Relaxed crystal structures

FeMoO4Cl (P4/nmm), relaxed in r2SCAN+U+rVV10:
{"group": "P4/nmm", "origin": 2, "cell": {"a": 6.734, "c": 4.986}, "sites": [["Mo", "2b", 0.75, 0.25, 0.5], ["Fe", "2c", 0.25, 0.25, 0.243], ["Cl", "2c", 0.25, 0.25, 0.785], ["O", "8i", 0.25, 0.5385, 0.2915]]}

Fe3Si4O10Cl2 (P-1), relaxed in r2SCAN+U+rVV10:
{"group": "P-1", "cell": {"a": 5.367, "b": 5.369, "c": 9.305, "alpha": 90.72, "beta": 91.6, "gamma": 119.81}, "sites": [["Fe", "1a", 0, 0, 0], ["Fe", "2i", 0.328, 0.6731, 0.9994], ["Si", "2i", 0.0069, 0.6758, 0.3], ["Si", "2i", 0.3257, 0.993, 0.7], ["O", "2i", 0.0093, 0.3306, 0.8786], ["O", "2i", 0.149, 0.6551, 0.6476], ["O", "2i", 0.1588, 0.1592, 0.6428], ["O", "2i", 0.339, 0.0096, 0.8773], ["O", "2i", 0.3447, 0.8506, 0.3536], ["Cl", "2i", 0.339, 0.3404, 0.175]]}

FeGaO2Cl2 (P21), relaxed in r2SCAN+U+rVV10:
{"group": "P2_1", "cell": {"a": 5.688, "b": 5.126, "c": 8.195, "beta": 90.01}, "sites": [["Fe", "2a", 0.4162, 0.28, 0.1083], ["Ga", "2a", 0.9175, 0.2782, 0.8952], ["O", "2a", 0.373, 0.6313, 0.0465], ["O", "2a", 0.8795, 0.6255, 0.9517], ["Cl", "2a", 0.5104, 0.1574, 0.3489], ["Cl", "2a", 0.014, 0.1645, 0.6571]]}

FeGaO2Cl2 (P21), relaxed in r2SCAN+U:
{"group": "P2_1", "cell": {"a": 5.758, "b": 5.168, "c": 8.491, "beta": 89.96}, "sites": [["Fe", "2a", 0.414, 0.28, 0.1019], ["Ga", "2a", 0.9161, 0.2782, 0.9005], ["O", "2a", 0.3693, 0.6287, 0.0413], ["O", "2a", 0.8764, 0.6225, 0.9576], ["Cl", "2a", 0.5029, 0.179, 0.3385], ["Cl", "2a", 0.0081, 0.1845, 0.6668]]}

Ca2FeO3I (P4/nmm), relaxed in r2SCAN+U+rVV10:
{"group": "P4/nmm", "origin": 2, "cell": {"a": 3.867, "c": 15.766}, "sites": [["Ca", "2c", 0.25, 0.25, 0.0813], ["Ca", "2c", 0.25, 0.25, 0.2899], ["Fe", "2c", 0.25, 0.25, 0.8217], ["O", "2c", 0.25, 0.25, 0.9413], ["O", "4f", 0.75, 0.25, 0.1983], ["I", "2c", 0.25, 0.25, 0.6033]]}

HgFe12O13Cl12 (Pm), relaxed in r2SCAN+U+rVV10:
{"group": "Pm", "cell": {"a": 7.571, "b": 9.819, "c": 11.196, "beta": 98.77}, "sites": [["Fe", "2c", 0.0155, 0.1578, 0.083], ["Fe", "2c", 0.5137, 0.1671, 0.0804], ["Fe", "1b", 0.0157, 0.5, 0.0857], ["Fe", "1b", 0.5159, 0.5, 0.0854], ["Fe", "1a", 0.23, 0, 0.9134], ["Fe", "1a", 0.7286, 0, 0.9144], ["Fe", "2c", 0.224, 0.3338, 0.9199], ["Fe", "2c", 0.7272, 0.3336, 0.9202], ["O", "1a", 0.989, 0, 0.9552], ["O", "1a", 0.4906, 0, 0.9646], ["O", "2c", 0.9866, 0.3344, 0.9686], ["O", "2c", 0.4863, 0.3345, 0.9677], ["O", "2c", 0.2536, 0.1652, 0.0331], ["O", "2c", 0.7536, 0.1651, 0.034], ["O", "1b", 0.2548, 0.5, 0.0386], ["O", "1b", 0.7556, 0.5, 0.0386], ["Cl", "1a", 0.5438, 0, 0.2387], ["Cl", "2c", 0.0507, 0.3255, 0.2408], ["Cl", "2c", 0.5523, 0.3315, 0.2395], ["Cl", "2c", 0.1971, 0.1697, 0.762], ["Cl", "2c", 0.6892, 0.1692, 0.7625], ["Cl", "1b", 0.1878, 0.5, 0.7646], ["Cl", "1b", 0.6895, 0.5, 0.765], ["O", "1a", 0.0368, 0, 0.1904], ["Hg", "1a", 0.9616, 0, 0.3542], ["Cl", "1a", 0.8781, 0, 0.5377]]}

HgFe12O13Cl12 (Pm), relaxed in r2SCAN+U:
{"group": "Pm", "cell": {"a": 7.597, "b": 9.855, "c": 11.802, "beta": 96.09}, "sites": [["Fe", "2c", 0.0145, 0.1573, 0.0807], ["Fe", "2c", 0.5138, 0.1665, 0.0778], ["Fe", "1b", 0.0189, 0.5, 0.0814], ["Fe", "1b", 0.5191, 0.5, 0.0808], ["Fe", "1a", 0.2414, 0, 0.9205], ["Fe", "1a", 0.7402, 0, 0.9208], ["Fe", "2c", 0.2396, 0.3329, 0.9266], ["Fe", "2c", 0.7431, 0.3328, 0.9265], ["O", "1a", 0.9979, 0, 0.9608], ["O", "1a", 0.4986, 0, 0.9685], ["O", "2c", 0.9987, 0.3339, 0.973], ["O", "2c", 0.4986, 0.3337, 0.9719], ["O", "2c", 0.2566, 0.1647, 0.034], ["O", "2c", 0.7564, 0.1649, 0.0336], ["O", "1b", 0.2613, 0.5, 0.0375], ["O", "1b", 0.762, 0.5, 0.0373], ["Cl", "1a", 0.5402, 0, 0.2276], ["Cl", "2c", 0.0404, 0.3258, 0.2284], ["Cl", "2c", 0.5414, 0.3318, 0.2267], ["Cl", "2c", 0.2197, 0.1689, 0.7771], ["Cl", "2c", 0.7158, 0.1687, 0.777], ["Cl", "1b", 0.2155, 0.5, 0.7806], ["Cl", "1b", 0.7165, 0.5, 0.7805], ["O", "1a", 0.0257, 0, 0.1824], ["Hg", "1a", 0.9698, 0, 0.3445], ["Cl", "1a", 0.913, 0, 0.5273]]}

Ca2FeO3Cl (P4/nmm), relaxed in r2SCAN+U+rVV10:
{"group": "P4/nmm", "origin": 2, "cell": {"a": 3.821, "c": 13.596}, "sites": [["Ca", "2c", 0.25, 0.25, 0.0945], ["Ca", "2c", 0.25, 0.25, 0.341], ["Fe", "2c", 0.25, 0.25, 0.7926], ["O", "2c", 0.25, 0.25, 0.9315], ["O", "4f", 0.75, 0.25, 0.2325], ["Cl", "2c", 0.25, 0.25, 0.5761]]}

HgFe12O13Cl12 (P21/m), relaxed in r2SCAN+U+rVV10:
{"group": "P2_1/m", "cell": {"a": 7.57, "b": 9.831, "c": 19.215, "beta": 94.67}, "sites": [["Fe", "4f", 0.1786, 0.4075, 0.2543], ["Fe", "4f", 0.6775, 0.4168, 0.2526], ["Fe", "2e", 0.1741, 0.75, 0.2556], ["Fe", "2e", 0.6741, 0.75, 0.2553], ["Fe", "2e", 0.4111, 0.25, 0.1565], ["Fe", "2e", 0.9098, 0.25, 0.1567], ["Fe", "4f", 0.4049, 0.5835, 0.1602], ["Fe", "4f", 0.9083, 0.5836, 0.1603], ["O", "2e", 0.1658, 0.25, 0.1807], ["O", "2e", 0.6665, 0.25, 0.1856], ["O", "4f", 0.1628, 0.5844, 0.1885], ["O", "4f", 0.6624, 0.5843, 0.1879], ["O", "4f", 0.4222, 0.4148, 0.2255], ["O", "4f", 0.9222, 0.4151, 0.2257], ["O", "2e", 0.4184, 0.75, 0.2287], ["O", "2e", 0.919, 0.75, 0.2286], ["Cl", "2e", 0.6947, 0.25, 0.3443], ["Cl", "4f", 0.1946, 0.5751, 0.345], ["Cl", "4f", 0.6944, 0.5811, 0.3441], ["Cl", "4f", 0.3934, 0.4192, 0.069], ["Cl", "4f", 0.8891, 0.419, 0.0691], ["Cl", "2e", 0.3877, 0.75, 0.0708], ["Cl", "2e", 0.8887, 0.75, 0.0708], ["O", "2e", 0.1877, 0.25, 0.3165], ["Hg", "2e", 0.1013, 0.25, 0.4122], ["Cl", "2e", 0.0086, 0.25, 0.5202]]}

HgFe12O13Cl12 (P-1), relaxed in r2SCAN+U+rVV10:
{"group": "P-1", "cell": {"a": 7.579, "b": 9.826, "c": 19.571, "alpha": 78.71, "beta": 84.58, "gamma": 90.15}, "sites": [["Fe", "2i", 0.0606, 0.3092, 0.2553], ["Fe", "2i", 0.0617, -0.008, 0.2561], ["Fe", "2i", 0.5609, 0.3183, 0.2535], ["Fe", "2i", 0.5617, 0.984, 0.2539], ["Fe", "2i", 0.0616, 0.6499, 0.2553], ["Fe", "2i", 0.5617, 0.6501, 0.2555], ["Fe", "2i", 0.3366, 0.1871, 0.1578], ["Fe", "2i", 0.8366, 0.1903, 0.1571], ["Fe", "2i", 0.3353, 0.5192, 0.1603], ["Fe", "2i", 0.332, 0.8531, 0.1603], ["Fe", "2i", 0.8384, 0.5208, 0.1602], ["Fe", "2i", 0.8356, 0.8557, 0.161], ["O", "2i", 0.0801, 0.18, 0.1817], ["O", "2i", 0.5802, 0.1776, 0.1866], ["O", "2i", 0.0801, 0.5103, 0.1884], ["O", "2i", 0.0774, 0.8413, 0.1889], ["O", "2i", 0.58, 0.5103, 0.1877], ["O", "2i", 0.5762, 0.8426, 0.1879], ["O", "2i", 0.3174, 0.3263, 0.2271], ["O", "2i", 0.3182, -0.0048, 0.226], ["O", "2i", 0.8172, 0.3276, 0.2268], ["O", "2i", 0.8188, -0.0024, 0.2258], ["O", "2i", 0.3182, 0.6601, 0.2286], ["O", "2i", 0.8184, 0.6606, 0.2284], ["Cl", "2i", 0.5396, 0.1154, 0.3452], ["Cl", "2i", 0.037, 0.4404, 0.3465], ["Cl", "2i", 0.0366, 0.7881, 0.3459], ["Cl", "2i", 0.539, 0.4473, 0.3454], ["Cl", "2i", 0.5403, 0.7835, 0.3454], ["Cl", "2i", 0.3618, 0.3902, 0.0693], ["Cl", "2i", 0.359, 0.0538, 0.0693], ["Cl", "2i", 0.8573, 0.3927, 0.0688], ["Cl", "2i", 0.8552, 0.0556, 0.0692], ["Cl", "2i", 0.357, 0.721, 0.0709], ["Cl", "2i", 0.8578, 0.7232, 0.0713], ["O", "2i", 0.0411, 0.1269, 0.3165], ["Hg", "2i", 0.9148, 0.091, 0.4135], ["Cl", "2i", 0.7625, 0.0533, 0.5216]]}
